Relaxed structures from a DFT study of Al on Y's site next to interstitial H in Y2O3 (Ia-3)

They can include metastable forms and reference structures, such as a clean host or a free molecule. Learned potentials proposed many of the starting structures, and made any amorphous part.

A periodic cell (AlHO96Y63, charge -1), relaxed in DD-r2SCAN (26.7% exact exchange):
161
Lattice="0 -10.5661 -10.5661 10.5661 0 10.5661 -10.5661 -10.5661 0" pbc="T T T"
O -1.606 -11.836 -9.401
O -4.125 -14.249 -9.294
O -6.553 -17.006 -8.964
Y -7.926 -18.495 -7.931
Y -4.956 -15.841 -7.918
Y -2.639 -13.209 -7.92
Y -0.344 -10.567 -7.924
O -6.568 -14.674 -6.861
O -3.994 -11.723 -6.88
O 1.265 -9.422 -6.886
O -6.441 -19.526 -6.533
O -4.126 -17.449 -6.545
O -1.152 -12.166 -6.547
O -8.959 -17.148 -6.43
O -3.678 -14.588 -6.44
O -1.604 -9.305 -6.447
Y -5.279 -13.211 -5.612
Y -0.003 -7.927 -5.63
Y -2.641 -16.192 -5.281
Y -7.934 -15.511 -5.276
Y -2.646 -10.909 -5.277
Y 2.646 -10.215 -5.28
Y -5.273 -18.488 -4.927
Y 0 -13.2 -4.936
O -3.682 -19.872 -4.13
O -6.872 -17.11 -4.119
O -1.611 -14.566 -4.129
O 1.605 -11.826 -4.127
O -3.701 -9.304 -4.123
O -1.141 -17.418 -4.021
O -6.472 -14.211 -3.987
O -4.124 -12.164 -4.001
O 1.159 -8.958 -4.016
O -1.162 -6.881 -4.021
O -3.991 -17.024 -3.663
O -9.298 -14.658 -3.671
O 1.262 -14.677 -3.684
O -1.266 -11.715 -3.677
O 4.025 -9.412 -3.664
Y -2.553 -18.546 -2.684
Y -0.342 -5.27 -2.665
Y -5.629 -15.839 -2.64
Y -0.346 -15.838 -2.637
Y -7.975 -13.162 -2.619
Y -2.647 -13.197 -2.632
Y 2.646 -13.205 -2.642
Y -4.968 -10.561 -2.641
Y 0.347 -10.562 -2.639
Y 5.648 -10.57 -2.636
Y -2.652 -7.926 -2.64
Y 2.642 -7.921 -2.639
O -1.042 -20.136 -1.73
O 1.264 -16.973 -1.625
O -4.023 -14.688 -1.606
O -6.581 -11.72 -1.582
O 4.033 -11.723 -1.603
O -1.267 -9.409 -1.597
O 1.268 -6.436 -1.612
O -9.643 -11.857 -1.37
O -1.169 -14.256 -1.266
O 1.155 -12.176 -1.292
O -4.13 -8.969 -1.265
O 6.529 -8.97 -1.282
O 4.139 -6.888 -1.272
O -1.135 -3.687 -1.272
O -1.601 -17.164 -1.172
O 3.686 -14.576 -1.154
O 1.605 -9.293 -1.161
O -1.602 -6.55 -1.16
O -6.907 -14.571 -1.149
O -3.693 -11.829 -1.146
O 6.9 -11.834 -1.149
Y 0.059 -18.531 -0.379
Y -5.301 -13.201 -0.338
Y 5.279 -13.204 -0.326
Y -0.003 -7.929 -0.332
Y 2.634 -16.187 0.002
Y -2.646 -15.528 -0.011
Y 2.651 -10.908 -0.004
Y -7.961 -10.849 -0.023
Y -2.625 -10.227 0.025
Y 8.003 -10.236 -0.046
Y 2.638 -5.625 -0.003
Y -2.639 -4.939 0
Y 0 -13.21 0.338
Y -5.29 -7.927 0.344
Y 5.306 -7.94 0.329
Y -0.014 -2.582 0.3
O 3.694 -9.29 1.149
O 1.59 -3.983 1.117
O 1.592 -14.562 1.181
O -1.6 -11.845 1.181
O -6.855 -9.307 1.194
O 9.427 -8.974 1.238
O 6.886 -6.564 1.154
O -3.678 -6.549 1.161
O 1.158 -17.449 1.263
O -4.147 -14.273 1.253
O -6.443 -12.165 1.272
O 4.105 -12.161 1.297
O -1.134 -8.978 1.287
O 1.157 -6.86 1.265
O 1.251 -11.694 1.509
O -1.285 -14.707 1.592
O -4.005 -9.412 1.609
O 6.577 -9.434 1.572
O 4.024 -6.438 1.585
O -1.262 -4.108 1.589
O 1.261 -1.148 1.58
Y 0.336 -15.863 2.634
Y -2.671 -13.215 2.633
Y -5.633 -10.564 2.646
Y -2.622 -7.939 2.642
Y 7.925 -7.936 2.63
Y 0.338 -5.271 2.638
Y 5.62 -5.296 2.641
Y 2.638 -2.631 2.625
Y -0.279 -10.641 2.738
Y 4.951 -10.564 2.651
Y 2.646 -7.91 2.654
Y 2.533 -13.106 2.755
O -4.043 -11.724 3.694
O 1.25 -9.29 3.693
O 9.289 -6.454 3.68
O -1.26 -6.448 3.69
O 4.007 -4.125 3.674
O 1.129 -14.351 4.042
O -1.289 -12.215 4.048
O 4.1 -8.972 4.009
O 6.434 -6.905 4.012
O 1.15 -3.669 4.007
H 1.202 -11.785 4.102
O 6.859 -4.029 4.123
O 3.668 -1.269 4.132
O 3.766 -11.818 4.184
O -1.596 -9.307 4.152
O 1.591 -6.532 4.15
Y 5.281 -2.643 4.94
Y -0.008 -7.943 4.978
Y -2.636 -10.915 5.292
Y 2.507 -10.326 5.264
Y 7.922 -5.618 5.283
Y 2.636 -4.931 5.285
Y 0.071 -13.11 5.577
Y 5.241 -7.947 5.622
O 3.66 -6.557 6.436
O 8.969 -3.978 6.428
O 4.128 -3.679 6.551
O 6.476 -1.605 6.561
O 1.518 -11.759 6.652
O 0.926 -9.201 6.73
O 3.967 -9.433 6.866
O 6.543 -6.444 6.881
O -1.149 -11.606 6.952
Al 0.223 -10.682 7.803
Y 2.599 -7.983 7.931
Y 4.935 -5.293 7.926
Y 7.976 -2.621 7.932
O 6.566 -4.111 8.959
O 4.125 -6.884 9.291
O 1.794 -9.119 9.581

A periodic cell (AlHO96Y63, charge +2, net moment 1 μB), relaxed in r2SCAN:
161
Lattice="0 -10.6089 -10.6089 10.6089 0 10.6089 -10.6089 -10.6089 0" pbc="T T T"
O -1.61 -11.88 -9.452
O -4.147 -14.32 -9.341
O -6.59 -17.055 -9.012
Y -7.996 -18.523 -7.984
Y -4.973 -15.896 -7.956
Y -2.662 -13.258 -7.958
Y -0.356 -10.604 -7.959
O -6.583 -14.748 -6.908
O -4.035 -11.769 -6.907
O 1.269 -9.41 -6.935
O -6.375 -19.974 -6.826
O -4.196 -17.536 -6.589
O -1.165 -12.216 -6.586
O -8.973 -17.195 -6.468
O -3.705 -14.643 -6.466
O -1.612 -9.331 -6.462
Y -0.018 -7.945 -5.652
Y -5.309 -13.255 -5.643
Y -2.666 -16.257 -5.305
Y -7.944 -15.564 -5.292
Y -2.659 -10.951 -5.303
Y 2.616 -10.2 -5.31
Y -5.277 -18.598 -4.978
Y -0.009 -13.267 -4.983
O -6.898 -17.215 -4.177
O -1.614 -14.64 -4.16
O 1.632 -11.871 -4.202
O -3.684 -19.942 -4.14
O -3.701 -9.343 -4.119
O -1.17 -17.515 -4.037
O -6.46 -14.307 -4.007
O -4.154 -12.21 -4.018
O 1.15 -8.995 -4.031
O -1.163 -6.923 -4.02
O 4.035 -9.438 -3.756
O -4.054 -17.097 -3.714
O -9.316 -14.757 -3.668
O 1.285 -14.744 -3.719
O -1.26 -11.775 -3.706
Y -0.341 -15.907 -2.667
Y -2.652 -13.26 -2.661
Y 2.668 -13.255 -2.67
Y 5.649 -10.613 -2.66
Y -2.654 -18.56 -2.645
Y -5.645 -15.913 -2.643
Y -7.943 -13.264 -2.62
Y -4.969 -10.61 -2.639
Y 0.33 -10.599 -2.647
Y -2.648 -7.967 -2.643
Y 2.653 -7.95 -2.647
Y -0.338 -5.316 -2.641
O -1.272 -20.05 -1.611
O 1.27 -17.063 -1.611
O -4.05 -14.724 -1.583
O 4.032 -11.76 -1.626
O -1.288 -9.488 -1.582
O 1.274 -6.479 -1.598
O -6.571 -11.764 -1.501
O -1.164 -14.305 -1.285
O -9.441 -12.206 -1.254
O 1.164 -12.222 -1.308
O 6.452 -9.006 -1.282
O 4.141 -6.907 -1.278
O -1.158 -3.709 -1.264
O -1.614 -17.178 -1.169
O 3.695 -14.628 -1.185
O -3.695 -11.893 -1.153
O 6.909 -11.885 -1.176
O 1.6 -9.336 -1.164
O -4.139 -9.012 -1.227
O -6.886 -14.613 -1.096
O -1.606 -6.595 -1.149
Y -0.015 -18.555 -0.35
Y 5.307 -13.26 -0.348
Y -5.264 -13.236 -0.29
Y -0.013 -7.97 -0.325
Y 2.64 -16.23 -0.019
Y -2.654 -15.575 -0.013
Y 2.657 -10.951 -0.006
Y -7.999 -10.924 -0.001
Y -2.68 -10.296 0.017
Y 7.951 -10.264 -0.005
Y 2.654 -5.659 0.006
Y -2.647 -4.972 0.007
Y 0.01 -13.258 0.32
Y 5.301 -7.962 0.345
Y -5.31 -7.88 0.289
Y -0.013 -2.654 0.348
O -6.901 -9.266 1.108
O 1.603 -14.632 1.154
O -1.624 -11.903 1.178
O 3.69 -9.334 1.159
O -3.697 -6.626 1.163
O 6.91 -6.574 1.156
O 1.621 -4.023 1.164
O 1.168 -17.525 1.273
O -4.141 -14.293 1.303
O 4.143 -12.219 1.269
O -1.248 -9.018 1.288
O 9.449 -8.995 1.271
O 1.145 -6.921 1.282
O -1.26 -14.772 1.592
O -6.356 -11.864 1.59
O 1.264 -11.764 1.59
O 6.578 -9.447 1.607
O 4.028 -6.467 1.616
O -1.276 -4.146 1.612
O 1.283 -1.163 1.611
O -4.23 -9.65 1.763
Al -5.879 -10.229 2.249
Y 7.954 -7.955 2.649
Y 0.329 -5.317 2.648
Y 2.634 -2.668 2.632
Y 0.356 -15.907 2.658
Y -2.574 -13.337 2.651
Y 2.65 -13.252 2.653
Y -0.346 -10.617 2.658
Y 4.958 -10.609 2.653
Y -2.69 -7.977 2.696
Y 2.651 -7.963 2.659
Y 5.651 -5.322 2.653
H -3.917 -10.983 3.006
O -3.993 -11.706 3.666
O 1.263 -9.452 3.699
O -1.312 -6.489 3.681
O 9.342 -6.452 3.701
O 4.045 -4.126 3.673
O 1.16 -14.311 4.039
O 4.142 -9.002 4.038
O 6.468 -6.906 4.039
O 1.173 -3.685 4.004
O -1.153 -12.222 4.051
O 3.689 -11.883 4.145
O 1.59 -6.572 4.148
O -1.622 -9.348 4.154
O 6.929 -4.009 4.16
O 3.482 -1.44 4.415
Y -0.004 -7.956 4.962
Y 5.336 -2.686 4.973
Y 2.652 -10.267 5.308
Y 7.964 -5.657 5.322
Y 2.656 -4.959 5.286
Y -2.581 -10.941 5.384
Y 0.025 -13.273 5.672
Y 5.307 -7.964 5.653
O 1.629 -11.886 6.492
O 3.698 -6.574 6.455
O 9.014 -4.036 6.472
O 4.178 -3.692 6.549
O 6.496 -1.61 6.543
O 1.153 -8.997 6.583
O -1.25 -11.777 6.946
O 4.024 -9.455 6.933
O 6.584 -6.476 6.925
Y 2.642 -7.943 7.94
Y 4.97 -5.299 7.942
Y 0.357 -10.604 7.969
Y 7.966 -2.671 7.971
O 6.584 -4.155 9.004
O 4.146 -6.893 9.323
O 1.615 -9.322 9.468

A periodic cell (AlHO96Y63, charge +1), relaxed in r2SCAN:
161
Lattice="0 -10.6089 -10.6089 10.6089 0 10.6089 -10.6089 -10.6089 0" pbc="T T T"
O -1.603 -11.88 -9.452
O -4.143 -14.316 -9.341
O -6.588 -17.051 -9.01
Y -7.981 -18.535 -7.962
Y -4.969 -15.895 -7.958
Y -2.653 -13.255 -7.957
Y -0.348 -10.604 -7.96
O -6.582 -14.751 -6.91
O -4.036 -11.769 -6.91
O 1.284 -9.434 -6.93
O -6.354 -19.88 -6.838
O -4.181 -17.522 -6.59
O -1.164 -12.21 -6.582
O -8.98 -17.196 -6.464
O -3.702 -14.638 -6.467
O -1.608 -9.332 -6.462
Y -5.309 -13.256 -5.647
Y 0 -7.965 -5.641
Y -2.664 -16.255 -5.305
Y -7.944 -15.57 -5.294
Y -2.66 -10.949 -5.302
Y 2.66 -10.32 -5.349
Y -5.293 -18.615 -5.01
Y -0.004 -13.253 -4.965
O -6.897 -17.223 -4.185
O -1.621 -14.639 -4.151
O -3.684 -19.939 -4.148
O 1.569 -11.868 -4.127
O -3.704 -9.337 -4.123
O -1.168 -17.516 -4.037
O -6.46 -14.315 -4.016
O -4.166 -12.209 -4.023
O 1.156 -9.006 -4.035
O -1.164 -6.923 -4.021
O 4.039 -9.465 -3.775
O -4.052 -17.097 -3.718
O -9.317 -14.76 -3.675
O 1.277 -14.75 -3.706
O -1.294 -11.767 -3.696
Y -2.66 -18.558 -2.651
Y -0.347 -15.904 -2.663
Y -2.663 -13.26 -2.659
Y 2.651 -13.245 -2.673
Y 0.335 -10.61 -2.654
Y 5.648 -10.614 -2.667
Y 2.651 -7.972 -2.671
Y -5.645 -15.921 -2.646
Y -7.941 -13.267 -2.628
Y -4.97 -10.607 -2.644
Y -2.649 -7.964 -2.642
Y -0.337 -5.317 -2.643
O -1.272 -20.051 -1.613
O 1.267 -17.063 -1.609
O -4.052 -14.731 -1.586
O 4.032 -11.757 -1.62
O -1.299 -9.476 -1.575
O 1.276 -6.484 -1.607
O -6.576 -11.766 -1.545
O -1.169 -14.301 -1.28
O -9.438 -12.21 -1.261
O 1.164 -12.223 -1.275
O 6.455 -9.007 -1.284
O 4.142 -6.914 -1.285
O -1.154 -3.705 -1.265
O -1.617 -17.18 -1.167
O 3.694 -14.629 -1.173
O -3.703 -11.888 -1.154
O 6.911 -11.886 -1.176
O 1.603 -9.339 -1.162
O -4.148 -9.008 -1.228
O -1.605 -6.589 -1.15
O -6.891 -14.613 -1.107
Y -0.012 -18.556 -0.349
Y 5.303 -13.26 -0.349
Y -5.283 -13.217 -0.282
Y -0.011 -7.971 -0.331
Y 2.64 -16.234 -0.013
Y -2.661 -15.572 -0.013
Y 2.652 -10.954 -0.003
Y -7.981 -10.929 -0.007
Y -2.685 -10.291 0.017
Y 7.954 -10.266 -0.006
Y 2.652 -5.652 0.005
Y -2.641 -4.966 0.006
Y 0.005 -13.258 0.33
Y 5.3 -7.961 0.342
Y -5.317 -7.889 0.303
Y 0.011 -2.656 0.356
O -6.911 -9.271 1.12
O 1.601 -14.635 1.159
O -1.625 -11.898 1.178
O 3.692 -9.336 1.162
O -3.696 -6.623 1.159
O 6.912 -6.578 1.155
O 1.629 -4.02 1.169
O 1.167 -17.527 1.276
O -4.143 -14.293 1.297
O 4.143 -12.222 1.272
O -1.247 -9.015 1.289
O 9.449 -8.995 1.271
O 1.148 -6.921 1.279
O -6.322 -11.855 1.475
O -1.264 -14.776 1.597
O 1.264 -11.765 1.605
O 6.579 -9.45 1.606
O 4.031 -6.471 1.608
O -1.273 -4.144 1.613
O 1.292 -1.149 1.605
O -4.235 -9.643 1.764
Al -5.888 -10.247 2.271
Y 0.353 -15.916 2.66
Y -2.586 -13.337 2.657
Y 2.648 -13.255 2.654
Y -0.35 -10.615 2.659
Y 4.957 -10.608 2.652
Y -2.686 -7.97 2.694
Y 2.653 -7.956 2.655
Y 7.957 -7.954 2.652
Y 0.349 -5.295 2.65
Y 5.65 -5.313 2.658
Y 2.679 -2.599 2.698
H -3.89 -10.954 2.983
O -3.963 -11.68 3.641
O 1.264 -9.448 3.697
O -1.304 -6.484 3.679
O 9.341 -6.456 3.703
O 4.04 -4.155 3.67
O 1.161 -14.315 4.039
O 4.143 -9.001 4.037
O 6.468 -6.908 4.038
O 1.164 -3.681 4.019
O -1.146 -12.222 4.051
O 3.689 -11.882 4.146
O 1.597 -6.571 4.148
O -1.62 -9.344 4.153
O 6.923 -4.002 4.152
O 3.563 -1.439 4.327
Y -0.002 -7.949 4.957
Y 5.266 -2.631 4.955
Y 2.651 -10.263 5.306
Y 7.959 -5.648 5.316
Y 2.654 -4.946 5.289
Y -2.585 -10.942 5.379
Y 0.025 -13.273 5.67
Y 5.305 -7.956 5.654
O 1.627 -11.885 6.484
O 3.695 -6.572 6.457
O 9.016 -4.036 6.47
O 6.494 -1.599 6.541
O 1.152 -8.997 6.58
O 4.166 -3.693 6.565
O -1.249 -11.778 6.945
O 4.022 -9.449 6.928
O 6.581 -6.47 6.924
Y 2.641 -7.939 7.941
Y 4.963 -5.291 7.942
Y 0.359 -10.605 7.969
Y 7.961 -2.67 7.964
O 6.584 -4.152 9.004
O 4.142 -6.897 9.328
O 1.616 -9.321 9.462

A periodic cell (AlHO96Y63, charge -1), relaxed in r2SCAN:
161
Lattice="0 -10.6089 -10.6089 10.6089 0 10.6089 -10.6089 -10.6089 0" pbc="T T T"
O -1.612 -11.886 -9.442
O -4.144 -14.307 -9.33
O -6.581 -17.072 -9
Y -7.958 -18.57 -7.963
Y -2.649 -13.263 -7.952
Y -0.344 -10.61 -7.956
Y -4.977 -15.905 -7.95
O -6.597 -14.735 -6.889
O -4.008 -11.768 -6.908
O 1.273 -9.462 -6.914
O -6.466 -19.605 -6.562
O -4.144 -17.52 -6.574
O -1.155 -12.215 -6.576
O -8.995 -17.22 -6.454
O -3.692 -14.645 -6.465
O -1.611 -9.341 -6.471
Y -0.003 -7.959 -5.652
Y -5.299 -13.265 -5.634
Y -2.651 -16.257 -5.303
Y -7.966 -15.576 -5.299
Y -2.657 -10.952 -5.299
Y 2.657 -10.257 -5.301
Y 0 -13.253 -4.957
Y -5.294 -18.563 -4.948
O -3.697 -19.95 -4.149
O -6.9 -17.182 -4.138
O -1.618 -14.623 -4.148
O 1.612 -11.875 -4.146
O -3.716 -9.34 -4.141
O -1.143 -17.488 -4.036
O -6.496 -14.268 -4.001
O -4.143 -12.213 -4.015
O 1.161 -8.994 -4.03
O -1.165 -6.909 -4.035
O -4.006 -17.091 -3.678
O -9.334 -14.72 -3.687
O 1.269 -14.739 -3.699
O -1.273 -11.76 -3.691
O 4.039 -9.452 -3.679
Y -2.564 -18.62 -2.694
Y -5.651 -15.904 -2.65
Y 2.657 -13.258 -2.653
Y -4.989 -10.603 -2.652
Y 0.348 -10.605 -2.65
Y -2.663 -7.958 -2.65
Y -0.342 -5.292 -2.676
Y -0.347 -15.902 -2.648
Y -8.005 -13.218 -2.631
Y -2.658 -13.25 -2.643
Y 5.671 -10.613 -2.646
Y 2.653 -7.953 -2.65
O -1.049 -20.216 -1.736
O 1.271 -17.039 -1.631
O -4.037 -14.749 -1.613
O -6.61 -11.765 -1.589
O 4.047 -11.769 -1.61
O -1.274 -9.449 -1.603
O 1.276 -6.46 -1.619
O -9.688 -11.901 -1.374
O -1.172 -14.314 -1.273
O 1.157 -12.226 -1.299
O -4.148 -9.005 -1.272
O 6.553 -9.006 -1.289
O 4.158 -6.916 -1.279
O -1.138 -3.702 -1.279
O -1.609 -17.235 -1.175
O -6.935 -14.628 -1.152
O 3.701 -14.633 -1.156
O 6.928 -11.884 -1.151
O 1.611 -9.328 -1.163
O -1.609 -6.579 -1.163
O -3.708 -11.878 -1.148
Y 0.058 -18.603 -0.378
Y -5.322 -13.255 -0.339
Y 5.3 -13.257 -0.326
Y -0.004 -7.962 -0.332
Y 2.644 -16.25 0.002
Y -2.657 -15.591 -0.011
Y 2.662 -10.951 -0.004
Y -7.994 -10.893 -0.024
Y -2.636 -10.27 0.025
Y 8.035 -10.278 -0.046
Y 2.648 -5.647 -0.003
Y -2.65 -4.96 0
Y 0 -13.264 0.338
Y -5.312 -7.958 0.344
Y 5.327 -7.972 0.329
Y -0.013 -2.592 0.3
O 1.596 -3.998 1.119
O 1.598 -14.619 1.184
O -1.606 -11.895 1.185
O -6.883 -9.343 1.195
O 3.709 -9.325 1.151
O 9.468 -9.009 1.245
O -3.693 -6.578 1.164
O 6.914 -6.593 1.157
O 1.161 -17.519 1.27
O -4.166 -14.33 1.26
O -6.467 -12.214 1.279
O 4.123 -12.21 1.304
O -1.136 -9.015 1.294
O 1.16 -6.888 1.272
O 1.257 -11.739 1.514
O -1.293 -14.769 1.598
O -4.019 -9.452 1.616
O 6.605 -9.475 1.578
O 4.038 -6.462 1.591
O -1.268 -4.127 1.595
O 1.269 -1.151 1.588
Y 0.336 -15.927 2.644
Y -2.682 -13.269 2.643
Y 7.956 -7.969 2.641
Y 0.339 -5.293 2.649
Y 2.649 -2.642 2.635
Y -5.655 -10.607 2.657
Y 4.973 -10.607 2.661
Y -2.632 -7.972 2.653
Y 2.657 -7.942 2.665
Y 5.642 -5.317 2.652
Y 2.541 -13.156 2.768
Y -0.279 -10.686 2.75
O -4.058 -11.77 3.709
O 1.257 -9.331 3.708
O -1.266 -6.473 3.705
O 9.325 -6.478 3.695
O 4.022 -4.143 3.689
O 4.119 -9.009 4.024
O 6.457 -6.933 4.026
O 1.153 -3.684 4.021
O 1.132 -14.411 4.056
O -1.292 -12.265 4.062
H 1.21 -11.836 4.115
O 6.887 -4.044 4.142
O 3.782 -11.867 4.202
O -1.602 -9.344 4.171
O 1.598 -6.56 4.169
O 3.683 -1.276 4.151
Y -0.007 -7.975 5
Y 5.303 -2.653 4.961
Y -2.647 -10.959 5.313
Y 2.517 -10.369 5.283
Y 7.954 -5.64 5.305
Y 2.647 -4.952 5.306
Y 0.073 -13.164 5.598
Y 5.262 -7.979 5.644
O 3.675 -6.585 6.461
O 9.005 -3.992 6.451
O 4.147 -3.694 6.58
O 6.501 -1.612 6.589
O 1.525 -11.81 6.676
O 0.927 -9.238 6.758
O 3.98 -9.474 6.894
O 6.572 -6.468 6.909
O -1.158 -11.653 6.98
Al 0.219 -10.722 7.838
Y 2.609 -8.016 7.963
Y 4.956 -5.314 7.958
Y 8.008 -2.634 7.964
O 6.594 -4.13 8.995
O 4.142 -6.913 9.326
O 1.798 -9.155 9.62
